Relaxed surfaces of BiN9 (P-1)

Miller indices refer to the conventional cell with roughly a = 6.5 Å, b = 6.8 Å, c = 7.0 Å, alpha = 81.7°, beta = 67.5°, gamma = 83.0°. A slab's termination, or an adsorbate's site, needn't be the most stable one. Unless it was free, the lattice is the bulk crystal's, which may come from another functional.

A (100) slab (4 Bi and 36 N atoms), relaxed in r2SCAN+rVV10 with the first 20 atoms held:
40
Lattice="6.8406 0 0 -1.165 6.685 0 0 0 24.9956" pbc="T T F"
N 4.227 1.717 10.1
N 0.942 4.263 10.137
N 1.627 5.047 10.76
N 3.409 1.964 10.854
N 5.467 6.295 10.938
Bi 0.089 2.465 11.38
N 5.352 5.238 11.359
N 2.278 5.761 11.36
N 2.578 2.235 11.688
N 5.218 4.119 11.777
N 5.164 1.733 13.219
N 0.963 3.617 13.308
N 1.263 0.091 13.635
N 5.03 0.613 13.637
Bi 3.452 3.387 13.615
N 0.132 3.888 14.142
N 3.749 6.242 14.058
N 1.914 0.805 14.236
N 2.599 1.589 14.858
N -0.686 4.135 14.896
N 2.412 2.097 6.58
N 2.612 1.005 7.031
N 1.653 6.632 7.432
N 5.373 3.599 7.55
N 6.37 0.194 7.809
Bi 1.368 3.748 7.807
N 4.391 3.884 8.07
N 0.051 1.025 8.376
N 3.399 4.196 8.663
N 0.619 1.907 9.006
N 2.922 3.945 15.99
N 0.142 1.656 16.332
N 3.49 4.826 16.62
N 5.99 1.967 16.925
Bi 2.173 2.104 17.189
N 4.012 5.658 17.186
N 5.008 2.253 17.445
N 0.723 5.905 17.563
N 0.929 4.846 17.965
N 1.129 3.755 18.416

A (100) slab (6 Bi and 54 N atoms), relaxed in r2SCAN+rVV10 with the first 24 atoms held:
60
Lattice="6.8406 0 0 -1.165 6.685 0 0 0 31.234" pbc="T T F"
N 2.599 1.589 11.989
N -0.686 4.135 12.026
N 6.58 1.301 13.219
N 3.295 3.846 13.256
N 3.98 4.63 13.879
N 5.762 1.547 13.973
N 0.98 5.878 14.057
Bi 2.442 2.048 14.5
N 0.864 4.822 14.478
N 4.631 5.344 14.479
N 4.931 1.818 14.807
N 0.73 3.702 14.896
N 0.676 1.317 16.338
N 3.316 3.2 16.427
Bi 5.805 2.97 16.734
N 0.542 0.197 16.756
N 2.451 6.359 16.755
N -0.738 5.825 17.177
N 2.485 3.471 17.261
N 4.267 0.389 17.355
N 4.952 1.172 17.977
N 1.667 3.718 18.015
N 2.093 0.884 19.208
N 5.648 3.43 19.245
N 4.124 1.712 7.149
N 0.934 4.215 7.322
N 3.359 1.925 7.965
N 1.706 4.888 7.953
N 5.458 6.244 8.067
N 5.341 5.194 8.49
Bi 0.077 2.511 8.569
N 2.449 5.528 8.553
N 2.569 2.158 8.857
N 5.203 4.074 8.927
N 5.176 1.74 10.343
N 0.922 3.522 10.431
Bi 3.444 3.374 10.693
N 1.303 0.039 10.785
N 5.06 0.622 10.78
N 3.795 6.258 11.22
N 0.102 3.84 11.265
N 1.935 0.777 11.379
N -0.529 4.242 19.855
N 1.304 1.179 19.969
N 3.287 5.445 20.014
N 0.104 4.98 20.449
Bi 4.803 1.645 20.541
N 3.187 4.396 20.454
N 0.484 1.497 20.803
N 3.071 3.278 20.891
N 3.044 0.944 22.307
N 5.678 2.86 22.376
Bi 1.33 2.508 22.665
N 4.633 6.175 22.681
N 1.741 6.509 22.744
N 1.624 5.46 23.167
N 6.541 0.131 23.281
N 4.888 3.093 23.269
N 0.472 0.804 23.912
N 4.123 3.307 24.085
